Relaxed point defects in TeSeSCa3 (Imm2)

Each is one defect in a periodic cell, named by the atoms that it adds and removes. Nearby atoms may have rearranged, and its site needn't be the most stable one. Unless it was free, the lattice is the bulk crystal's, which may come from another functional.

Te in place of one Ca atom (Ca23S8Se8Te9, charge +1, atomic moments summing to 0.7 μB), relaxed in r2SCAN+rVV10:
48
Lattice="-8.4129 6.0252 0 8.4129 6.0252 0 0 0 -12.7057" pbc="T T T"
Ca -4.168 9.036 -12.666
Te 0.063 3.011 -12.616
Ca -0.002 9.036 -12.619
Ca 4.184 9.035 -12.538
S 2.014 3.011 -10.698
S -2.113 9.035 -10.619
S 2.055 9.036 -10.59
S -2.288 3.01 -10.439
Ca -6.305 5.982 -10.417
Ca -2.145 5.983 -10.409
Ca 2.109 6.064 -10.418
Ca 6.267 6.064 -10.409
Ca -0.07 3.01 -8.692
Ca -4.179 9.036 -8.661
Ca -0.022 9.036 -8.688
Ca 4.13 9.035 -8.576
Se -4.232 6.044 -8.411
Se -0.01 6.015 -8.442
Se 4.181 6.002 -8.411
Se 8.401 6.031 -8.441
Te 2.096 3.011 -6.408
Te -2.067 9.037 -6.38
Te -2.105 3.011 -6.318
Ca -6.327 6.028 -6.264
Ca -2.088 6.018 -6.261
Ca 2.086 6.02 -6.264
Ca 6.324 6.03 -6.261
Te 2.069 9.037 -6.325
S 0.006 0.006 -4.226
S -4.184 5.999 -4.247
S 0.007 6.015 -4.226
S 4.229 6.048 -4.247
Ca -4.144 9.036 -4.177
Ca 0.041 3.01 -4.1
Ca 0.012 9.036 -4.072
Ca 4.202 9.036 -4.087
Ca -6.272 6.032 -2.356
Ca 2.142 6.015 -2.356
Ca -2.111 6.036 -2.343
Ca 6.302 6.01 -2.342
Se 2.236 3.01 -2.203
Se -2.062 9.036 -2.066
Se -1.995 3.011 -1.953
Se 2.111 9.036 -2.042
Te 0.002 0.062 -0.001
Te -4.21 6.023 -0.008
Te 0.003 5.96 -0.003
Te 4.203 6.023 -0.009

Te in place of one Ca atom (Ca23S8Se8Te9, charge -1, atomic moments summing to 0.6 μB), relaxed in r2SCAN+rVV10:
48
Lattice="-8.4129 6.0252 0 8.4129 6.0252 0 0 0 -12.7057" pbc="T T T"
Te -0.011 0.032 -12.659
Ca 4.245 3.041 -12.659
Te 4.237 6.072 -12.673
Ca 4.07 9.075 -12.682
Ca 0.028 9.063 -12.589
Ca 0.054 3.066 -12.488
S -2.337 3.55 -10.846
S 2.306 3.04 -10.709
S -2.077 9.017 -10.564
S 2.1 9.036 -10.59
Ca 6.293 5.734 -10.367
Ca 2.078 5.911 -10.388
Ca -6.302 6.168 -10.387
Ca -2.072 6.214 -10.394
Te -0.893 2.231 -9.23
Ca -4.187 3.01 -8.716
Ca 4.129 3.003 -8.619
Ca 0.056 8.935 -8.62
Se -4.193 6.044 -8.387
Se 4.191 6.001 -8.388
Se 0.01 6.08 -8.393
Se 0.131 11.787 -8.259
Te 2.041 3 -6.353
Te -2.105 3.039 -6.322
Ca -2.047 6.045 -6.273
Ca 2.072 5.994 -6.269
Te 2.159 9.026 -6.32
Te -2.12 9.053 -6.342
Ca -6.229 6.038 -6.188
Ca 6.323 6.035 -6.234
S 0.006 0.008 -4.195
S -4.175 6.022 -4.19
S 0.008 6.049 -4.209
S 4.219 6.041 -4.202
Ca -4.2 3.008 -4.054
Ca 0.02 3.026 -4.078
Ca 4.182 3.028 -4.105
Ca -0.005 9.054 -4.115
Ca -2.088 6.034 -2.293
Ca 2.117 6.032 -2.304
Ca 6.32 6.049 -2.291
Ca -6.308 6.068 -2.292
Se -2.088 3.024 -2.061
Se 2.1 3.042 -2.059
Se -2.08 9.062 -2.085
Se 2.066 9.068 -2.097
Te -4.215 6.067 -0.012
Te 0.03 6.071 -0.008

Te in place of one Ca atom (Ca23S8Se8Te9, charge -3, atomic moments summing to 0.6 μB), relaxed in r2SCAN+rVV10:
48
Lattice="-8.4129 6.0252 0 8.4129 6.0252 0 0 0 -12.7057" pbc="T T T"
Te -4.247 6.02 -12.681
Te 4.242 6.02 -12.681
Ca -3.938 9.024 -12.682
Ca 3.935 9.024 -12.681
Te -0.001 12.021 -12.698
Ca 0.005 3.011 -12.596
Ca -0.002 9.006 -12.52
S -2.716 3.1 -10.759
S 2.71 3.1 -10.764
S -2.009 8.89 -10.587
S 2.003 8.891 -10.587
Ca -2.02 5.811 -10.341
Ca 2.015 5.811 -10.341
Ca -6.44 6.468 -10.297
Ca 6.435 6.47 -10.297
Te -0.002 2.96 -9.616
Ca -0.003 8.988 -8.667
Ca -4.06 9.067 -8.656
Ca 4.053 9.067 -8.655
Se -4.231 6.044 -8.389
Se 4.224 6.043 -8.39
Se -0.004 11.752 -8.263
Se -0.005 6.222 -8.242
Te -2.136 3.006 -6.353
Te 2.132 3.007 -6.353
Ca -6.339 6.039 -6.256
Ca -2.092 5.997 -6.254
Ca 2.084 5.997 -6.255
Ca 6.332 6.039 -6.255
Te -2.116 9.032 -6.274
Te 2.112 9.031 -6.273
S -0.003 0.001 -4.194
Ca -0.002 3.016 -4.151
S -4.213 6.014 -4.191
S -0.002 6.014 -4.188
S 4.209 6.015 -4.191
Ca -4.178 3.005 -4.083
Ca 4.176 3.005 -4.085
Ca -0.002 9.02 -4.107
Ca -6.307 6.044 -2.29
Ca -2.13 5.988 -2.283
Ca 2.126 5.988 -2.284
Ca 6.303 6.044 -2.289
Se -2.096 3.004 -2.075
Se 2.094 3.004 -2.077
Se -2.04 9.026 -2.125
Se 2.037 9.026 -2.125
Te -0.002 6.005 -0.033

Ca in place of one S atom (Ca25S7Se8Te8, charge +2), loosely relaxed in r2SCAN+rVV10:
48
Lattice="-8.4129 6.0252 0 8.4129 6.0252 0 0 0 -12.7057" pbc="T T T"
Te -4.213 6.014 -12.686
Te 4.219 6.013 -12.686
Ca 0.003 2.993 -12.579
Ca -4.211 9.024 -12.564
Ca 4.217 9.028 -12.564
Ca 0.003 9.061 -12.572
S -2.089 2.991 -10.555
S 2.094 2.991 -10.554
S -2.095 9.067 -10.555
S 2.1 9.067 -10.554
Ca -6.317 6.034 -10.46
Ca -2.013 6.024 -10.536
Ca 2.014 6.025 -10.538
Ca 6.325 6.034 -10.463
Ca -4.201 3.037 -8.702
Ca 0.002 3.009 -8.662
Ca 4.207 3.033 -8.702
Ca 0.002 9.039 -8.69
Se -3.988 6.046 -8.571
Se 3.992 6.046 -8.573
Se 0.001 0.007 -8.386
Se 0.003 6.037 -8.42
Ca -5.535 6.084 -6.395
Ca 5.548 6.085 -6.396
Te -2.065 2.927 -6.289
Te 2.07 2.928 -6.29
Ca -1.966 6.028 -6.263
Ca 1.973 6.028 -6.262
Te -2.032 9.18 -6.247
Te 2.036 9.181 -6.249
Ca 0.005 11.683 -5.59
S -4.05 6.038 -4.183
S 0.002 5.953 -4.19
S 4.057 6.038 -4.185
Ca -4.199 3.013 -3.996
Ca 4.204 3.013 -3.995
Ca 0.003 3.117 -3.959
Ca 0.004 8.693 -3.857
Ca -6.281 6.019 -2.277
Ca 6.291 6.019 -2.279
Ca -2.122 5.985 -2.221
Ca 2.124 5.985 -2.223
Se -2.108 2.992 -2.021
Se 2.114 2.993 -2.021
Se -2.121 9.029 -2.008
Se 2.128 9.029 -2.008
Te 0 6.027 -0.051
Te -8.409 6.024 -0.004

Ca in place of one S atom (Ca25S7Se8Te8, charge +4), relaxed in r2SCAN+rVV10:
48
Lattice="-8.4129 6.0252 0 8.4129 6.0252 0 0 0 -12.7057" pbc="T T T"
Ca 0.004 2.983 -12.555
Te -4.103 6.017 -12.635
Te 4.108 6.017 -12.634
Ca 0.004 9.049 -12.556
Ca -4.203 9.028 -12.543
Ca 4.21 9.031 -12.543
S -2.098 2.971 -10.559
S 2.104 2.971 -10.559
S -2.099 9.062 -10.559
S 2.105 9.061 -10.559
Ca -6.273 6.014 -10.519
Ca -1.96 6.013 -10.509
Ca 1.964 6.012 -10.508
Ca 6.28 6.014 -10.517
Ca 0.003 2.99 -8.725
Ca -4.205 9.03 -8.72
Ca 0.003 9.036 -8.731
Ca 4.21 9.03 -8.72
Se -3.923 6.018 -8.574
Se 3.928 6.017 -8.574
Se 0.004 12.041 -8.611
Se 0.002 6.016 -8.377
Ca -5.374 6.022 -6.398
Ca 5.377 6.022 -6.397
Ca -1.921 6.012 -6.251
Ca 1.926 6.013 -6.251
Te -1.975 2.758 -6.215
Te 1.98 2.76 -6.216
Te -1.975 9.278 -6.213
Te 1.98 9.277 -6.214
Ca 0.001 12 -5.968
S -4.009 6.016 -4.159
S 0.002 6.012 -4.195
S 4.015 6.016 -4.159
Ca -4.205 9.033 -3.972
Ca 4.211 9.033 -3.972
Ca 0.004 3.323 -3.861
Ca 0.004 8.697 -3.856
Ca -2.094 6.016 -2.205
Ca 2.099 6.015 -2.206
Ca -6.054 6.018 -2.125
Ca 6.06 6.018 -2.127
Se -2.104 2.951 -2.016
Se 2.11 2.952 -2.016
Se -2.105 9.083 -2.017
Se 2.111 9.082 -2.017
Te 0.002 12.042 -0.158
Te 0.003 6.017 -0.059

Ca in place of one S atom (Ca25S7Se8Te8, charge +3, atomic moments summing to 0.2 μB), loosely relaxed in r2SCAN+rVV10:
48
Lattice="-8.4129 6.0252 0 8.4129 6.0252 0 0 0 -12.7057" pbc="T T T"
Te -4.179 6.017 -12.671
Te 4.184 6.017 -12.671
Ca 0.003 3.001 -12.57
Ca -4.209 9.03 -12.555
Ca 4.216 9.03 -12.556
Ca 0.003 9.057 -12.565
S -2.088 2.989 -10.557
S 2.094 2.988 -10.556
S -2.098 9.073 -10.555
S 2.103 9.073 -10.555
Ca -6.308 6.033 -10.479
Ca -1.986 6.025 -10.541
Ca 1.992 6.025 -10.541
Ca 6.313 6.033 -10.48
Ca -4.195 3.034 -8.714
Ca 0.002 3.004 -8.673
Ca 4.2 3.034 -8.714
Ca 0.003 9.034 -8.714
Se -3.956 6.046 -8.581
Se 3.961 6.045 -8.581
Se 0.001 0.006 -8.439
Se 0.003 6.039 -8.407
Ca -5.484 6.085 -6.416
Ca 5.493 6.086 -6.418
Te -2.045 2.889 -6.262
Te 2.049 2.888 -6.262
Ca -1.951 6.017 -6.258
Ca 1.959 6.017 -6.258
Te -2.02 9.215 -6.225
Te 2.025 9.216 -6.224
Ca 0.003 11.634 -5.719
S -4.056 6.037 -4.175
S 0.004 5.957 -4.191
S 4.063 6.037 -4.176
Ca -4.195 3.016 -3.985
Ca 4.201 3.017 -3.985
Ca 0.003 3.178 -3.933
Ca 0.003 8.66 -3.836
Ca -6.212 6.022 -2.214
Ca -2.119 5.986 -2.215
Ca 2.126 5.986 -2.216
Ca 6.217 6.021 -2.215
Se -2.105 2.974 -2.019
Se 2.111 2.975 -2.02
Se -2.117 9.054 -2.011
Se 2.122 9.054 -2.012
Te 0.004 6.032 -0.066
Te 0.001 0.002 -0.046

Ca in place of one Se atom (Ca25S8Se7Te8, charge +2), loosely relaxed in r2SCAN+rVV10:
48
Lattice="-8.4129 6.0252 0 8.4129 6.0252 0 0 0 -12.7057" pbc="T T T"
Ca 0 2.994 -12.65
Te 0 6.023 -12.677
Ca -4.211 9.023 -12.66
Ca 4.211 9.027 -12.659
Ca 0.001 9.052 -12.662
S -2.112 2.997 -10.637
S 2.111 2.997 -10.636
S -2.12 9.033 -10.649
S 2.12 9.033 -10.649
Ca -2.113 5.991 -10.523
Ca 2.111 5.992 -10.523
Ca -6.332 6.013 -10.445
Ca 6.337 6.012 -10.441
Ca 0 8.823 -8.888
Ca -4.205 3.012 -8.759
Ca 4.204 3.01 -8.759
Ca -0.001 3.077 -8.817
Se -4.08 6.03 -8.474
Se -0.001 5.978 -8.475
Se 4.079 6.03 -8.476
Ca 0.003 11.822 -7.042
Te -2.028 9.191 -6.457
Te 2.03 9.187 -6.456
Te -2.051 2.901 -6.433
Te 2.051 2.901 -6.431
Ca -1.955 6.029 -6.26
Ca 1.954 6.028 -6.263
Ca -5.558 6.06 -6.123
Ca 5.559 6.064 -6.13
S -8.409 6.023 -4.306
S 0.002 6.036 -4.249
Ca -4.205 3.03 -4.053
Ca 0.001 2.977 -4.092
Ca 4.206 3.029 -4.052
S -3.975 6.034 -4.113
S 3.978 6.032 -4.113
Ca 0.002 9.043 -4.071
Ca -6.313 6.026 -2.292
Ca 6.316 6.025 -2.293
Ca -2.018 6.023 -2.23
Ca 2.019 6.023 -2.229
Se -2.09 2.99 -2.107
Se 2.091 2.992 -2.106
Se -2.096 9.058 -2.106
Se 2.099 9.057 -2.105
Te -8.411 6.024 -0.016
Te -4.222 6.014 -0.016
Te 4.225 6.013 -0.012

Ca in place of one Se atom (Ca25S8Se7Te8, charge +4), relaxed in r2SCAN+rVV10:
48
Lattice="-8.4129 6.0252 0 8.4129 6.0252 0 0 0 -12.7057" pbc="T T T"
Ca 0 2.987 -12.68
Te 0.002 6.017 -12.683
Ca -4.207 9.031 -12.675
Ca 0.001 9.048 -12.679
Ca 4.206 9.032 -12.675
Te 0.002 12.043 -12.58
S -2.1 2.934 -10.633
S 2.101 2.934 -10.632
Ca -6.098 6.018 -10.615
Ca -2.085 6.016 -10.551
Ca 6.1 6.019 -10.615
S -2.1 9.102 -10.633
S 2.101 9.102 -10.633
Ca 2.087 6.014 -10.548
Ca 0 3.25 -8.889
Ca 0.001 8.773 -8.893
Ca -4.206 9.031 -8.784
Ca 4.207 9.031 -8.784
Se -4.032 6.018 -8.514
Se 0.001 6.014 -8.467
Se 4.036 6.019 -8.51
Ca 0.004 12.014 -6.617
Te -1.982 2.755 -6.493
Te 1.983 2.753 -6.491
Te -1.981 9.281 -6.492
Te 1.983 9.284 -6.491
Ca -1.911 6.013 -6.265
Ca 1.915 6.015 -6.265
Ca -5.387 6.021 -6.156
Ca 5.394 6.02 -6.152
S 0.001 6.018 -4.276
S -3.91 6.016 -4.115
S 3.91 6.018 -4.115
S -0.003 12.041 -4.063
Ca 0 2.976 -4.023
Ca -4.206 9.03 -4.037
Ca 0 9.045 -4.019
Ca 4.208 9.031 -4.038
Ca -1.972 6.014 -2.253
Ca 1.973 6.014 -2.253
Ca -6.277 6.015 -2.247
Ca 6.277 6.016 -2.244
Se -2.105 2.977 -2.095
Se 2.105 2.977 -2.095
Se -2.106 9.056 -2.094
Se 2.106 9.055 -2.094
Te -4.117 6.019 -0.083
Te 4.116 6.019 -0.082

Ca in place of one Se atom (Ca25S8Se7Te8, charge +3, atomic moments summing to 0.2 μB), loosely relaxed in r2SCAN+rVV10:
48
Lattice="-8.4129 6.0252 0 8.4129 6.0252 0 0 0 -12.7057" pbc="T T T"
Ca 0.001 2.994 -12.667
Te 0 6.025 -12.66
Ca -4.209 9.026 -12.672
Ca 4.211 9.026 -12.672
Ca 0.001 9.052 -12.673
Te -0.001 12.048 -12.682
S -2.106 2.968 -10.637
S 2.108 2.968 -10.637
S -2.114 9.064 -10.645
S 2.116 9.064 -10.646
Ca -6.26 6.017 -10.518
Ca -2.111 5.99 -10.53
Ca 2.112 5.99 -10.531
Ca 6.26 6.017 -10.518
Ca 0.001 8.797 -8.901
Ca -4.202 3.012 -8.767
Ca 4.203 3.012 -8.767
Ca 0.001 3.132 -8.84
Se -4.084 6.03 -8.487
Se 0.001 5.986 -8.475
Se 4.083 6.03 -8.488
Ca 0 11.806 -6.896
Te -2.033 2.854 -6.456
Te 2.034 2.855 -6.456
Te -2.015 9.238 -6.475
Te 2.017 9.237 -6.474
Ca -1.94 6.021 -6.265
Ca 1.94 6.021 -6.266
Ca -5.495 6.065 -6.109
Ca 5.494 6.065 -6.111
S 0.001 6.036 -4.257
S 0.004 12.044 -4.243
Ca 0.001 2.973 -4.079
S -3.939 6.033 -4.102
S 3.941 6.033 -4.101
Ca 0.001 9.036 -4.052
Ca -4.199 3.026 -4.043
Ca 4.201 3.026 -4.044
Ca -6.307 6.025 -2.268
Ca 6.308 6.025 -2.27
Ca -1.992 6.021 -2.223
Ca 1.994 6.021 -2.222
Se -2.091 2.987 -2.107
Se 2.093 2.987 -2.107
Se -2.1 9.06 -2.107
Se 2.102 9.06 -2.107
Te -4.189 6.014 -0.034
Te 4.193 6.015 -0.035

Ca in place of one Te atom (Ca25S8Se8Te7, charge +2), loosely relaxed in r2SCAN+rVV10:
48
Lattice="-8.4129 6.0252 0 8.4129 6.0252 0 0 0 -12.7057" pbc="T T T"
Te -4.209 5.988 -12.7
Te 0.041 6.299 -12.703
Ca 0.362 3.472 -12.553
Ca -4.148 8.987 -12.599
Ca 4.145 9.031 -12.605
Ca 0.032 9.327 -12.606
S -1.938 2.763 -10.739
S 2.174 3.037 -10.57
S -2.094 9.03 -10.551
S 2.136 9.062 -10.577
Ca -6.354 6.003 -10.476
Ca -2.095 6.14 -10.444
Ca 2.134 6.108 -10.399
Ca 6.203 5.767 -10.085
Ca -4.175 3.006 -8.658
Ca 0.033 2.966 -8.669
Ca -4.23 8.971 -8.591
Ca 0.041 8.99 -8.627
Se -4.206 5.985 -8.464
Se -0.02 5.98 -8.459
Se 0.032 12.006 -8.398
Se 4.118 6.005 -8.327
Te -2.078 2.987 -6.353
Te 2.135 8.992 -6.353
Te 2.087 2.961 -6.345
Ca -2.112 6.002 -6.267
Ca 1.993 5.976 -6.259
Ca 6.317 6.008 -6.287
Te -2.096 9.024 -6.334
Ca -6.299 5.97 -6.245
S 4.093 6.013 -4.338
S -4.201 5.975 -4.193
S -0.026 5.983 -4.203
S 0.006 12.019 -4.217
Ca 0.028 2.957 -4.083
Ca -4.239 8.895 -4.119
Ca 0.034 8.96 -4.101
Ca 4.216 9.018 -4.092
Ca 6.14 5.765 -2.713
Ca 2.115 6.039 -2.354
Ca -6.33 5.983 -2.284
Ca -2.095 5.995 -2.296
Se -2.092 9 -2.08
Se 2.12 9.048 -2.061
Se -2.003 2.883 -1.993
Se 2.128 2.992 -2.039
Ca -1.208 0.961 -0.041
Te 4.338 5.98 -0.011

Ca in place of one Te atom (Ca25S8Se8Te7, charge +4), loosely relaxed in r2SCAN+rVV10:
48
Lattice="-8.4129 6.0252 0 8.4129 6.0252 0 0 0 -12.7057" pbc="T T T"
Te 0.002 6.195 -12.702
Ca -4.206 8.996 -12.517
Ca 4.214 9 -12.518
Ca 0.004 9.107 -12.535
Ca 0.005 3.402 -12.246
S -2.075 9.125 -10.575
S 2.082 9.124 -10.575
S -2.084 2.927 -10.546
S 2.092 2.93 -10.544
Ca -2.133 6.122 -10.427
Ca 2.137 6.121 -10.427
Ca -6.193 6.019 -10.262
Ca 6.203 6.019 -10.265
Ca -4.215 3.03 -8.594
Ca 0.004 2.987 -8.58
Ca 4.221 3.027 -8.594
Ca 0.004 9.037 -8.608
Se 0.002 6.009 -8.502
Se 0.002 12.035 -8.46
Se -4.129 6.034 -8.386
Se 4.136 6.035 -8.386
Te -2.093 2.97 -6.318
Te 2.099 2.972 -6.315
Ca -6.236 6.004 -6.343
Ca -1.987 6.016 -6.318
Ca 1.989 6.016 -6.317
Ca 6.243 6.005 -6.34
Te 2.09 9.046 -6.285
Te -2.084 9.051 -6.285
S -4.006 5.956 -4.361
S 4.009 5.956 -4.362
S 0.001 6.006 -4.184
Ca 0.004 3.153 -4.145
Ca -4.232 8.88 -4.113
Ca 4.238 8.882 -4.112
Ca 0.003 8.966 -4.032
S 0.005 12.012 -3.875
Ca -5.878 5.731 -2.613
Ca 5.886 5.729 -2.618
Ca -2.073 6.013 -2.304
Ca 2.074 6.014 -2.305
Se -2.112 9.012 -1.994
Se 2.118 9.012 -1.995
Se -2 2.837 -1.939
Se 2.004 2.834 -1.937
Ca -0.001 0.974 -1.423
Te -4.351 5.984 -0.017
Te 4.357 5.982 -0.015

Ca in place of one Te atom (Ca25S8Se8Te7, charge +3, atomic moments summing to 0.2 μB), relaxed in r2SCAN+rVV10:
48
Lattice="-8.4129 6.0252 0 8.4129 6.0252 0 0 0 -12.7057" pbc="T T T"
Te 0.002 6.243 -12.697
Ca -4.207 8.996 -12.514
Ca 4.213 8.996 -12.514
Ca 0.003 9.204 -12.536
Ca 0.004 3.422 -12.255
S -2.085 9.105 -10.569
S 2.091 9.106 -10.569
S -2.09 2.978 -10.541
S 2.096 2.978 -10.541
Ca -6.29 6.027 -10.361
Ca 6.296 6.027 -10.362
Ca -2.129 6.119 -10.419
Ca 2.135 6.119 -10.42
Ca -4.216 3.037 -8.619
Ca 0.003 2.994 -8.59
Ca 4.223 3.037 -8.618
Ca 0.003 9.038 -8.621
Se 0.003 6.013 -8.471
Se -4.18 6.041 -8.419
Se 4.186 6.041 -8.42
Se 0.003 12.039 -8.411
Te -2.098 2.97 -6.315
Te 2.104 2.97 -6.315
Ca -6.245 5.999 -6.343
Ca -2.016 6.009 -6.327
Ca 2.022 6.009 -6.328
Ca 6.252 5.999 -6.344
Te -2.089 9.038 -6.288
Te 2.094 9.037 -6.289
S -4.021 5.951 -4.353
S 4.027 5.951 -4.354
S 0.003 5.991 -4.208
Ca 0.003 3.108 -4.116
Ca -4.233 8.878 -4.092
Ca 4.238 8.879 -4.092
Ca 0.003 8.963 -4.021
S 0.003 12.012 -3.868
Ca -5.887 5.729 -2.58
Ca 5.892 5.728 -2.583
Ca -2.054 5.998 -2.307
Ca 2.059 5.998 -2.308
Se -2.127 8.996 -2.004
Se 2.132 8.995 -2.004
Se -1.999 2.826 -1.926
Se 2.004 2.826 -1.924
Ca 0.001 0.917 -1.318
Te -4.284 5.981 -0.021
Te 4.29 5.981 -0.022
